Relaxed structures from a DFT study of Hf in place of Al at the 180° domain wall on (10-10) in wurtzite AlN

They can include metastable forms and reference structures, such as a clean host or a free molecule. Learned potentials proposed many of the starting structures, and made any amorphous part.

The defect with the wall at one place (Al107HfN108, charge +1), relaxed in r2SCAN+rVV10:
216
Lattice="9.9454 0 0 0 9.3111 0 -0.0006 1.5534 24.2525" pbc="T T T"
N 2.707 2.241 0.941
N 7.68 2.242 0.945
N 2.708 5.345 0.944
N 2.707 8.449 0.941
N 7.68 8.449 0.945
Al 4.628 2.242 0.955
Al 9.599 2.241 0.959
Al 4.628 5.345 0.957
N 7.678 5.346 0.951
Al 9.597 5.346 0.967
Al 4.628 8.449 0.955
Al 9.599 8.45 0.959
N 0.239 0.69 1.816
Al 2.126 0.69 1.808
N 5.211 0.69 1.814
Al 7.098 0.69 1.81
N 0.239 3.792 1.818
Al 2.126 3.793 1.809
N 5.21 3.793 1.815
Al 7.097 3.793 1.812
N 0.239 6.899 1.818
Al 2.126 6.898 1.809
N 5.21 6.898 1.815
Al 7.097 6.898 1.812
N 2.719 0.69 3.602
Al 4.614 0.69 3.612
N 7.691 0.69 3.603
Al 9.587 0.69 3.613
N 2.719 3.793 3.603
Al 4.614 3.793 3.613
N 7.691 3.793 3.605
Al 9.587 3.793 3.614
N 2.718 6.898 3.603
Al 4.614 6.898 3.613
N 7.691 6.898 3.605
Al 9.587 6.898 3.614
N 0.233 2.241 4.497
Al 2.128 2.242 4.49
N 5.205 2.242 4.497
Al 7.1 2.242 4.491
N 0.232 5.345 4.496
Al 2.128 5.345 4.489
N 5.205 5.346 4.496
Al 7.1 5.346 4.49
Al 2.128 8.45 4.489
N 5.205 8.45 4.497
Al 7.1 8.45 4.491
N 0.233 8.45 4.496
N 2.726 2.242 6.285
Al 4.612 2.242 6.294
N 7.698 2.242 6.286
Al 9.585 2.242 6.293
N 2.726 5.345 6.284
Al 4.612 5.345 6.293
N 7.698 5.346 6.285
Al 9.585 5.346 6.292
N 7.698 8.45 6.285
N 2.726 8.45 6.284
Al 4.612 8.45 6.293
Al 9.585 8.45 6.292
Al 2.142 0.69 7.146
Al 7.114 0.69 7.147
Al 2.142 3.794 7.146
Al 7.114 3.794 7.147
N 0.224 6.898 7.149
Al 2.143 6.898 7.144
Al 7.113 6.898 7.145
N 0.223 0.69 7.154
N 5.194 0.69 7.157
N 0.223 3.794 7.153
N 5.194 3.794 7.157
N 5.193 6.898 7.155
Al 0.32 0.69 9.024
N 2.239 0.69 9.029
Al 5.293 0.69 9.029
N 7.212 0.69 9.029
Al 0.32 3.795 9.024
N 2.239 3.795 9.029
Al 5.293 3.795 9.029
N 7.212 3.795 9.029
Al 0.32 6.898 9.018
N 2.24 6.898 9.026
Al 5.292 6.898 9.027
N 7.21 6.898 9.025
Al 2.823 2.243 9.881
N 4.71 2.243 9.902
Al 7.795 2.243 9.88
N 9.682 2.242 9.893
Al 2.824 5.347 9.88
N 4.71 5.347 9.901
Al 7.794 5.348 9.879
N 9.682 5.35 9.891
Al 2.824 8.449 9.88
N 4.71 8.449 9.901
Al 7.794 8.448 9.879
N 9.682 8.446 9.891
Al 0.339 2.243 11.671
N 2.233 2.243 11.69
Al 5.313 2.243 11.686
N 7.208 2.243 11.69
N 2.235 5.349 11.689
Al 5.311 5.349 11.684
Al 0.341 5.356 11.668
N 7.205 5.35 11.684
Al 0.341 8.44 11.668
N 2.235 8.447 11.689
Al 5.311 8.447 11.684
N 7.205 8.446 11.684
Al 2.826 3.796 12.565
N 4.721 3.795 12.584
Al 7.794 3.801 12.561
N 9.693 3.806 12.554
Al 2.825 6.898 12.576
N 4.722 6.898 12.589
Al 7.794 6.898 12.572
N 9.695 6.898 12.585
Al 2.826 10 12.565
N 4.721 10.001 12.584
Al 7.794 9.995 12.561
N 9.693 9.991 12.554
Al 0.349 3.827 14.312
Al 0.349 9.97 14.312
N 2.243 3.792 14.378
Al 5.316 3.809 14.363
N 7.207 3.81 14.365
Al 0.341 6.898 14.366
N 2.236 6.898 14.381
Al 5.315 6.898 14.371
N 7.216 6.898 14.377
N 2.243 10.005 14.378
Al 5.315 9.988 14.363
N 7.207 9.987 14.365
N 9.655 2.243 15.13
Al 2.876 2.243 15.237
Al 7.749 2.243 15.216
N 4.764 2.243 15.275
Al 2.831 5.35 15.269
N 4.725 5.348 15.277
N 9.705 5.34 15.281
Al 7.799 5.35 15.269
Al 2.831 8.447 15.269
N 4.725 8.448 15.277
Al 7.798 8.447 15.269
N 9.704 8.457 15.282
Hf 0.278 2.244 17.068
N 2.321 2.244 17.069
Al 5.342 2.243 17.07
N 7.292 2.243 17.068
N 2.245 5.343 17.072
Al 0.351 5.395 17.071
Al 5.315 5.359 17.064
N 7.207 5.359 17.063
Al 0.351 8.403 17.071
Al 5.315 8.438 17.064
N 7.207 8.438 17.063
N 2.245 8.454 17.073
Al 2.877 3.823 17.988
N 4.764 3.796 17.971
Al 7.748 3.839 17.999
N 9.655 3.912 18.045
Al 2.833 6.899 17.978
N 4.724 6.898 17.972
Al 7.798 6.899 17.975
N 9.697 6.899 17.983
N 9.654 9.886 18.045
Al 2.877 9.975 17.988
N 4.764 10.001 17.971
Al 7.748 9.959 17.999
Al 0.346 3.826 19.832
N 2.242 3.797 19.759
Al 5.313 3.797 19.788
N 7.205 3.798 19.782
Al 0.338 6.899 19.787
N 2.236 6.899 19.762
Al 5.312 6.899 19.772
N 7.213 6.899 19.763
Al 0.346 9.972 19.832
N 2.242 10 19.759
Al 5.313 10 19.788
N 7.206 9.999 19.782
Al 2.83 2.243 20.666
N 4.721 2.243 20.661
Al 7.799 2.243 20.671
N 9.7 2.243 20.657
N 4.722 5.349 20.662
Al 2.831 5.354 20.669
Al 7.798 5.354 20.677
N 9.693 5.362 20.692
Al 2.831 8.444 20.669
N 4.722 8.448 20.662
Al 7.798 8.443 20.677
N 9.693 8.436 20.691
N 2.224 2.243 22.446
Al 0.338 2.243 22.48
Al 5.311 2.243 22.471
N 7.2 2.243 22.451
N 2.226 5.347 22.451
Al 5.309 5.348 22.472
N 7.196 5.349 22.457
Al 0.339 5.354 22.491
Al 0.339 8.444 22.491
Al 5.309 8.449 22.473
N 7.196 8.448 22.457
N 2.226 8.45 22.451
Al 2.809 3.795 23.325
N 4.727 3.795 23.322
Al 7.779 3.796 23.328
N 9.699 3.795 23.326
Al 2.81 6.899 23.328
N 4.726 6.899 23.325
Al 7.779 6.899 23.335
N 9.699 6.899 23.341
Al 2.809 10.003 23.325
N 4.727 10.003 23.322
Al 7.779 10.002 23.328
N 9.699 10.003 23.326

The defect with the wall at one place (Al107HfN108, charge +1), relaxed in r2SCAN+rVV10:
216
Lattice="9.9454 0 0 0 9.3111 0 -0.0006 1.5534 24.2525" pbc="T T T"
N 2.73 2.241 0.934
Al 4.648 2.241 0.935
N 7.7 2.241 0.934
Al 9.619 2.241 0.926
N 2.728 5.345 0.937
Al 4.647 5.345 0.937
N 7.701 5.344 0.937
Al 9.62 5.344 0.932
N 2.728 8.449 0.937
Al 4.647 8.449 0.937
N 7.701 8.449 0.937
Al 9.62 8.45 0.932
N 0.258 0.693 1.799
Al 2.146 0.691 1.787
N 5.23 0.69 1.809
Al 7.116 0.69 1.789
N 0.259 3.789 1.799
Al 2.146 3.791 1.787
N 5.23 3.792 1.809
Al 7.116 3.792 1.789
N 0.258 6.897 1.801
Al 2.145 6.897 1.788
N 5.23 6.897 1.811
Al 7.117 6.897 1.789
N 2.736 0.693 3.593
Al 4.629 0.692 3.593
N 7.706 0.692 3.597
Al 9.599 0.699 3.576
N 2.736 3.789 3.593
Al 4.629 3.79 3.593
N 7.706 3.791 3.597
Al 9.599 3.783 3.577
N 2.732 6.897 3.598
Al 4.627 6.897 3.594
N 7.707 6.897 3.598
Al 9.601 6.897 3.579
N 0.246 2.241 4.493
Al 2.147 2.241 4.481
N 5.218 2.241 4.497
Al 7.116 2.241 4.484
N 0.247 5.334 4.462
Al 2.147 5.339 4.469
N 5.219 5.344 4.492
Al 7.114 5.343 4.474
N 5.219 8.45 4.492
N 0.247 8.46 4.462
Al 2.147 8.455 4.469
Al 7.114 8.451 4.474
Al 9.592 5.313 6.221
Al 9.592 8.481 6.221
N 2.725 2.241 6.286
Al 4.625 2.241 6.279
N 7.705 2.241 6.289
Al 9.599 2.241 6.274
N 2.734 5.33 6.273
Al 4.625 5.331 6.271
N 7.698 5.348 6.286
N 7.698 8.446 6.286
N 2.733 8.464 6.274
Al 4.625 8.463 6.271
N 0.286 6.897 7.039
Al 2.192 6.897 7.125
Al 7.064 6.897 7.145
N 0.236 0.683 7.19
Al 2.142 0.693 7.177
N 5.216 0.691 7.185
Al 7.11 0.693 7.178
N 0.236 3.8 7.19
Al 2.142 3.789 7.177
N 5.216 3.791 7.185
Al 7.109 3.79 7.178
N 5.176 6.897 7.183
N 2.734 0.702 8.971
Al 4.625 0.702 8.972
N 7.695 0.686 8.981
Al 9.589 0.738 8.98
Al 9.589 3.746 8.979
N 2.734 3.781 8.971
Al 4.625 3.781 8.972
N 7.695 3.797 8.981
N 2.65 6.897 8.977
Al 4.598 6.897 8.978
N 7.617 6.897 8.977
Hf 9.661 6.897 8.976
N 0.244 2.242 9.891
Al 2.143 2.242 9.884
N 5.216 2.241 9.88
Al 7.107 2.242 9.887
Al 2.192 5.302 9.907
N 5.176 5.344 9.88
Al 7.063 5.318 9.897
N 5.176 8.45 9.879
Al 2.192 8.493 9.907
Al 7.062 8.477 9.897
N 0.286 5.229 9.953
N 0.286 8.566 9.953
N 2.727 2.242 11.671
Al 4.628 2.242 11.68
N 7.704 2.242 11.671
Al 9.602 2.242 11.695
N 2.734 5.342 11.69
Al 4.627 5.343 11.696
N 7.698 5.343 11.667
Al 9.594 5.315 11.74
N 2.734 8.452 11.69
Al 4.627 8.451 11.696
N 7.698 8.451 11.667
Al 9.594 8.48 11.74
N 0.247 3.779 12.6
Al 2.142 3.786 12.586
N 5.218 3.791 12.57
Al 7.109 3.787 12.578
N 0.239 6.897 12.566
Al 2.14 6.897 12.579
N 5.219 6.897 12.57
Al 7.109 6.897 12.574
N 0.247 10.017 12.6
Al 2.142 10.008 12.586
N 5.218 10.004 12.57
Al 7.109 10.008 12.578
N 2.743 3.792 14.365
Al 4.63 3.792 14.381
N 7.713 3.793 14.359
Al 9.6 3.787 14.399
N 2.739 6.897 14.36
Al 4.628 6.897 14.38
N 7.715 6.897 14.354
Al 9.601 6.898 14.388
N 2.743 10.004 14.365
Al 4.63 10.003 14.381
N 7.713 10.002 14.359
Al 9.6 10.008 14.399
N 0.24 2.242 15.25
Al 2.16 2.242 15.243
N 5.213 2.242 15.233
Al 7.129 2.242 15.236
N 0.24 5.346 15.235
Al 2.16 5.345 15.237
N 5.212 5.346 15.23
Al 7.13 5.346 15.233
N 0.24 8.449 15.235
N 5.212 8.449 15.23
Al 7.13 8.449 15.233
Al 2.16 8.45 15.236
Al 0.342 2.242 17.128
N 2.261 2.242 17.111
Al 5.312 2.242 17.118
N 7.232 2.242 17.105
Al 0.34 5.346 17.119
N 2.26 5.346 17.106
Al 5.312 5.346 17.115
N 7.232 5.346 17.102
Al 0.34 8.449 17.119
N 2.26 8.45 17.105
Al 5.312 8.449 17.115
N 7.232 8.449 17.102
Al 2.843 3.795 17.972
N 4.729 3.795 17.976
Al 7.814 3.795 17.97
N 9.7 3.796 17.979
Al 2.842 6.898 17.971
N 4.728 6.898 17.975
Al 7.814 6.898 17.969
N 9.7 6.898 17.977
Al 2.843 10 17.972
N 4.729 10.001 17.976
Al 7.814 10.001 17.97
N 9.7 10 17.979
Al 0.353 3.795 19.775
N 2.248 3.795 19.765
Al 5.326 3.795 19.773
N 7.221 3.795 19.764
Al 0.353 6.898 19.774
N 2.248 6.898 19.764
Al 5.325 6.898 19.773
N 7.221 6.898 19.763
Al 0.353 10 19.775
N 2.248 10.001 19.765
Al 5.326 10.001 19.773
N 7.221 10.001 19.764
Al 7.812 2.242 20.65
Al 2.839 2.242 20.651
N 4.734 2.242 20.657
N 9.707 2.242 20.657
Al 2.839 5.347 20.652
N 4.734 5.346 20.657
Al 7.812 5.347 20.65
N 9.707 5.347 20.657
Al 2.839 8.449 20.652
N 4.734 8.449 20.658
Al 7.811 8.45 20.651
N 9.707 8.449 20.658
N 2.241 2.242 22.445
N 7.213 2.242 22.444
N 2.241 5.347 22.446
N 7.213 5.347 22.444
N 2.241 8.45 22.447
N 7.213 8.45 22.445
Al 0.354 2.242 22.452
Al 5.327 2.242 22.454
Al 0.354 5.347 22.453
Al 5.327 5.347 22.454
Al 0.354 8.45 22.454
Al 5.327 8.45 22.455
Al 2.826 3.794 23.306
N 4.746 3.794 23.316
Al 7.796 3.794 23.305
N 9.715 3.794 23.31
Al 2.826 6.898 23.308
N 4.745 6.898 23.318
Al 7.797 6.898 23.307
N 9.717 6.898 23.315
Al 2.826 10.002 23.308
N 4.745 10.002 23.317
Al 7.797 10.002 23.307
N 9.717 10.002 23.314

The defect with the wall at one place (Al107HfN108, charge +1), relaxed in r2SCAN+rVV10:
216
Lattice="9.9454 0 0 0 9.3111 0 -0.0006 1.5534 24.2525" pbc="T T T"
N 2.713 2.242 0.936
Al 4.632 2.242 0.94
N 7.685 2.242 0.937
Al 9.605 2.242 0.938
N 2.713 5.346 0.936
Al 4.633 5.346 0.94
N 7.685 5.346 0.937
Al 9.605 5.347 0.939
N 2.713 8.45 0.938
Al 4.633 8.45 0.941
N 7.685 8.45 0.938
Al 9.605 8.449 0.94
N 0.244 0.691 1.806
Al 2.131 0.691 1.793
N 5.216 0.691 1.808
Al 7.103 0.69 1.794
N 0.244 3.794 1.802
Al 2.131 3.794 1.791
N 5.216 3.794 1.807
Al 7.102 3.794 1.792
N 0.244 6.897 1.806
Al 2.131 6.897 1.793
N 5.216 6.898 1.808
Al 7.103 6.898 1.794
N 2.723 0.691 3.596
Al 4.619 0.691 3.597
N 7.696 0.691 3.597
Al 9.591 0.692 3.593
N 2.724 3.794 3.593
Al 4.619 3.794 3.595
N 7.695 3.794 3.593
Al 9.59 3.794 3.588
N 2.723 6.897 3.596
Al 4.619 6.897 3.597
N 7.696 6.898 3.597
Al 9.591 6.897 3.594
N 0.237 2.246 4.481
Al 2.132 2.245 4.473
N 5.209 2.243 4.49
Al 7.103 2.244 4.473
N 0.237 5.342 4.482
Al 2.132 5.344 4.473
N 5.209 5.345 4.49
Al 7.103 5.345 4.473
N 0.236 8.45 4.484
Al 2.131 8.45 4.471
N 5.211 8.45 4.49
Al 7.106 8.45 4.475
N 2.731 2.248 6.277
Al 4.616 2.247 6.279
N 7.7 2.245 6.276
Al 9.587 2.25 6.265
N 2.731 5.341 6.277
Al 4.616 5.342 6.279
N 7.701 5.344 6.276
Al 9.587 5.339 6.265
N 2.732 8.45 6.274
Al 4.617 8.45 6.277
N 7.701 8.45 6.283
Al 9.589 8.45 6.27
N 0.236 0.701 7.119
Al 2.156 0.693 7.123
Al 7.11 0.696 7.129
Al 2.143 3.795 7.139
Al 7.117 3.795 7.139
N 0.236 6.889 7.119
Al 2.156 6.896 7.123
Al 7.11 6.893 7.129
N 5.19 0.692 7.15
N 0.221 3.795 7.153
N 5.198 3.795 7.156
N 5.19 6.897 7.15
Al 0.321 0.725 8.965
N 2.239 0.689 9.023
Al 5.294 0.705 9.017
N 7.205 0.708 9.017
Al 0.317 3.795 9.021
N 2.233 3.795 9.03
Al 5.296 3.795 9.025
N 7.218 3.795 9.027
Al 0.321 6.865 8.965
N 2.239 6.901 9.023
Al 5.294 6.884 9.017
N 7.205 6.882 9.017
N 9.636 8.451 9.748
Al 2.867 8.45 9.849
Al 7.745 8.45 9.832
Al 2.824 2.246 9.885
N 4.709 2.245 9.904
Al 7.792 2.247 9.889
N 9.687 2.237 9.911
Al 2.824 5.344 9.885
N 4.708 5.345 9.904
Al 7.792 5.343 9.889
N 9.687 5.353 9.911
N 4.745 8.45 9.901
N 2.239 2.239 11.696
Al 0.348 2.29 11.701
Al 5.311 2.255 11.693
N 7.2 2.255 11.689
Al 0.348 5.299 11.701
Al 5.31 5.334 11.693
N 7.199 5.334 11.688
N 2.239 5.35 11.696
Hf 0.273 8.45 11.69
N 2.313 8.45 11.692
Al 5.338 8.45 11.697
N 7.284 8.45 11.692
Al 2.826 3.795 12.601
N 4.718 3.795 12.596
Al 7.79 3.795 12.599
N 9.691 3.794 12.607
Al 2.869 6.872 12.611
N 4.757 6.898 12.595
Al 7.742 6.856 12.622
Al 2.869 10.029 12.611
N 4.758 10.003 12.595
Al 7.742 10.045 12.622
N 9.65 6.783 12.669
N 9.65 10.116 12.669
Al 0.336 3.795 14.409
N 2.232 3.795 14.386
Al 5.31 3.795 14.395
N 7.209 3.795 14.388
N 2.239 6.896 14.383
Al 5.31 6.897 14.41
N 7.202 6.896 14.406
N 2.239 10.005 14.383
Al 5.311 10.004 14.41
N 7.202 10.005 14.406
Al 0.345 6.868 14.455
Al 0.345 10.032 14.455
Al 2.826 2.25 15.299
N 4.72 2.246 15.286
Al 7.793 2.25 15.306
N 9.691 2.258 15.314
Al 2.825 5.34 15.299
N 4.719 5.344 15.286
Al 7.793 5.34 15.306
N 9.691 5.332 15.315
Al 2.825 8.451 15.296
N 4.718 8.45 15.285
Al 7.794 8.45 15.299
N 9.698 8.45 15.282
Al 0.336 2.25 17.107
N 2.233 2.244 17.079
Al 5.306 2.245 17.089
N 7.203 2.245 17.084
Al 0.336 5.34 17.108
N 2.233 5.346 17.079
Al 5.306 5.346 17.089
N 7.203 5.345 17.084
Al 0.335 8.451 17.096
N 2.231 8.451 17.074
Al 5.308 8.451 17.088
N 7.207 8.451 17.079
Al 2.823 3.795 17.984
N 4.718 3.795 17.974
Al 7.792 3.795 17.988
N 9.689 3.795 17.989
Al 2.822 6.899 17.98
N 4.718 6.899 17.971
Al 7.793 6.898 17.983
N 9.691 6.899 17.975
Al 2.822 10.002 17.98
N 4.718 10.002 17.971
Al 7.793 10.003 17.983
N 9.69 10.002 17.975
Al 0.333 3.795 19.783
N 2.231 3.795 19.766
Al 5.305 3.795 19.774
N 7.202 3.795 19.77
Al 0.333 6.9 19.776
N 2.231 6.899 19.763
Al 5.305 6.899 19.772
N 7.203 6.899 19.765
Al 0.333 10.002 19.775
N 2.231 10.002 19.763
Al 5.305 10.003 19.772
N 7.203 10.003 19.765
Al 2.824 2.243 20.658
N 4.717 2.243 20.658
Al 7.795 2.243 20.66
N 9.69 2.242 20.661
Al 2.823 5.348 20.658
N 4.717 5.348 20.658
Al 7.795 5.348 20.66
N 9.69 5.349 20.661
Al 2.823 8.451 20.657
N 4.717 8.451 20.657
Al 7.795 8.451 20.659
N 9.69 8.451 20.659
N 2.224 2.243 22.447
N 7.196 2.243 22.448
N 2.224 5.348 22.447
N 7.196 5.348 22.448
N 2.224 8.451 22.446
N 7.197 8.451 22.447
Al 0.337 2.243 22.46
Al 5.31 2.243 22.458
Al 0.337 5.348 22.46
Al 5.31 5.348 22.458
Al 0.337 8.451 22.459
Al 5.31 8.451 22.458
Al 2.809 3.795 23.312
N 4.728 3.795 23.316
Al 7.781 3.795 23.313
N 9.7 3.795 23.316
Al 2.809 6.899 23.312
N 4.728 6.899 23.316
Al 7.781 6.9 23.313
N 9.7 6.9 23.316
Al 2.809 10.002 23.313
N 4.728 10.002 23.317
Al 7.781 10.002 23.314
N 9.7 10.002 23.317

The defect with the wall at one place (Al107HfN108, charge +1), relaxed in r2SCAN+rVV10:
216
Lattice="9.9454 0 0 0 9.3111 0 -0.0006 1.5534 24.2525" pbc="T T T"
N 2.716 2.242 0.937
Al 4.635 2.242 0.94
N 7.688 2.242 0.937
Al 9.607 2.241 0.937
N 2.716 5.346 0.937
Al 4.635 5.346 0.94
N 7.688 5.346 0.938
Al 9.607 5.346 0.937
N 2.716 8.449 0.938
Al 4.635 8.449 0.94
N 7.688 8.449 0.939
Al 9.607 8.449 0.939
N 0.247 0.691 1.804
Al 2.134 0.69 1.794
N 5.219 0.69 1.809
Al 7.106 0.69 1.795
N 0.248 3.794 1.8
Al 2.135 3.794 1.792
N 5.219 3.794 1.807
Al 7.106 3.794 1.792
N 0.247 6.897 1.805
Al 2.134 6.897 1.794
N 5.219 6.897 1.809
Al 7.106 6.897 1.795
N 2.728 0.691 3.596
Al 4.622 0.691 3.596
N 7.7 0.691 3.597
Al 9.595 0.692 3.591
N 2.729 3.794 3.593
Al 4.623 3.794 3.595
N 7.7 3.794 3.593
Al 9.594 3.794 3.584
N 2.728 6.897 3.596
Al 4.622 6.897 3.597
N 7.7 6.897 3.597
Al 9.595 6.896 3.591
N 0.243 2.247 4.478
Al 2.142 2.244 4.477
N 5.214 2.242 4.491
Al 7.111 2.244 4.478
N 0.243 5.341 4.478
Al 2.142 5.344 4.477
N 5.215 5.346 4.491
Al 7.111 5.344 4.478
N 0.243 8.45 4.48
Al 2.14 8.45 4.477
N 5.215 8.45 4.492
Al 7.113 8.45 4.479
N 2.731 2.247 6.279
Al 4.628 2.245 6.276
N 7.7 2.245 6.279
Al 9.598 2.254 6.255
N 2.731 5.342 6.279
Al 4.628 5.344 6.276
N 7.7 5.343 6.279
Al 9.598 5.335 6.255
N 2.729 8.45 6.281
Al 4.627 8.45 6.275
N 7.704 8.45 6.282
Al 9.602 8.45 6.26
N 0.248 0.705 7.14
Al 2.143 0.696 7.149
N 0.248 6.884 7.14
Al 2.143 6.892 7.149
N 5.214 0.689 7.179
Al 7.106 0.693 7.152
N 0.239 3.794 7.179
Al 2.136 3.794 7.162
N 5.215 3.794 7.181
Al 7.109 3.794 7.164
N 5.214 6.899 7.179
Al 7.106 6.895 7.152
Al 9.586 0.732 8.899
Al 9.586 6.857 8.899
N 2.745 0.696 8.959
Al 4.635 0.695 8.97
N 7.707 0.699 8.959
N 2.729 3.795 8.967
Al 4.617 3.795 8.967
N 7.708 3.794 8.97
Al 9.594 3.795 8.969
N 2.745 6.893 8.959
Al 4.635 6.894 8.97
N 7.707 6.889 8.959
N 0.242 8.45 9.682
N 0.233 2.235 9.848
Al 2.159 2.243 9.831
N 5.195 2.245 9.844
Al 7.113 2.248 9.832
Al 2.159 5.346 9.831
N 5.195 5.344 9.844
Al 7.113 5.341 9.832
N 0.233 5.354 9.848
Al 2.185 8.45 9.781
Al 7.136 8.45 9.806
N 5.226 8.45 9.858
N 2.25 2.242 11.718
Al 0.336 2.295 11.726
Al 5.285 2.253 11.718
N 7.198 2.257 11.715
Al 0.336 5.295 11.726
N 2.25 5.347 11.718
Al 5.285 5.336 11.718
N 7.197 5.332 11.715
Hf 0.154 8.45 11.699
Al 5.337 8.45 11.725
N 7.349 8.45 11.711
N 2.236 8.45 11.699
Al 2.827 3.795 12.598
N 4.707 3.795 12.601
Al 7.79 3.795 12.595
N 9.679 3.794 12.61
Al 7.743 6.836 12.634
Al 2.842 6.886 12.595
N 4.734 6.908 12.593
Al 2.842 10.014 12.595
N 4.734 9.992 12.593
Al 7.743 10.064 12.634
N 9.638 0.833 12.684
N 9.637 6.756 12.684
Al 0.329 3.795 14.415
N 2.224 3.795 14.386
Al 5.308 3.795 14.4
N 7.205 3.795 14.389
N 2.234 6.897 14.382
Al 5.297 6.897 14.414
N 7.188 6.895 14.41
N 2.234 10.004 14.382
Al 5.297 10.003 14.414
N 7.188 10.006 14.41
Al 0.343 6.865 14.46
Al 0.343 10.036 14.46
Al 2.818 2.25 15.296
N 4.712 2.246 15.286
Al 7.785 2.251 15.309
N 9.683 2.259 15.32
Al 2.817 5.34 15.296
N 4.712 5.343 15.286
Al 7.785 5.339 15.309
N 9.684 5.331 15.32
Al 2.816 8.45 15.294
N 4.709 8.45 15.288
Al 7.784 8.45 15.3
N 9.689 8.45 15.279
N 2.228 2.244 17.079
Al 5.301 2.244 17.09
N 7.197 2.245 17.086
Al 0.332 2.251 17.11
Al 0.332 5.339 17.111
N 2.228 5.346 17.079
Al 5.301 5.346 17.09
N 7.197 5.345 17.087
Al 0.329 8.45 17.096
N 2.224 8.45 17.074
Al 5.303 8.45 17.09
N 7.202 8.451 17.081
Al 2.818 3.795 17.983
N 4.713 3.795 17.975
Al 7.787 3.795 17.99
N 9.684 3.795 17.993
Al 2.817 6.899 17.98
N 4.713 6.899 17.972
Al 7.788 6.898 17.984
N 9.686 6.899 17.976
Al 2.817 10.002 17.98
N 4.713 10.002 17.972
Al 7.788 10.003 17.984
N 9.686 10.002 17.976
Al 0.33 3.795 19.784
N 2.228 3.795 19.767
Al 5.302 3.795 19.774
N 7.199 3.795 19.771
Al 0.33 6.9 19.776
N 2.228 6.899 19.764
Al 5.302 6.899 19.772
N 7.2 6.899 19.767
Al 0.33 10.002 19.776
N 2.228 10.002 19.763
Al 5.302 10.003 19.772
N 7.2 10.002 19.766
Al 2.821 2.242 20.658
N 4.715 2.242 20.658
Al 7.793 2.242 20.661
N 9.688 2.241 20.662
Al 2.821 5.348 20.658
N 4.715 5.348 20.658
Al 7.793 5.348 20.66
N 9.688 5.349 20.662
Al 2.821 8.451 20.657
N 4.715 8.451 20.657
Al 7.793 8.451 20.659
N 9.688 8.451 20.66
N 2.224 2.243 22.447
N 7.196 2.243 22.448
N 2.224 5.347 22.447
N 7.196 5.348 22.448
N 2.224 8.451 22.446
N 7.196 8.451 22.447
Al 0.337 2.242 22.46
Al 5.309 2.243 22.458
Al 0.337 5.348 22.46
Al 5.309 5.347 22.458
Al 0.337 8.451 22.459
Al 5.309 8.451 22.458
Al 2.81 3.795 23.312
N 4.729 3.795 23.316
Al 7.781 3.795 23.313
N 9.7 3.795 23.315
Al 2.81 6.899 23.313
N 4.729 6.899 23.317
Al 7.781 6.899 23.313
N 9.7 6.9 23.316
Al 2.81 10.002 23.313
N 4.729 10.002 23.317
Al 7.781 10.002 23.314
N 9.701 10.002 23.317
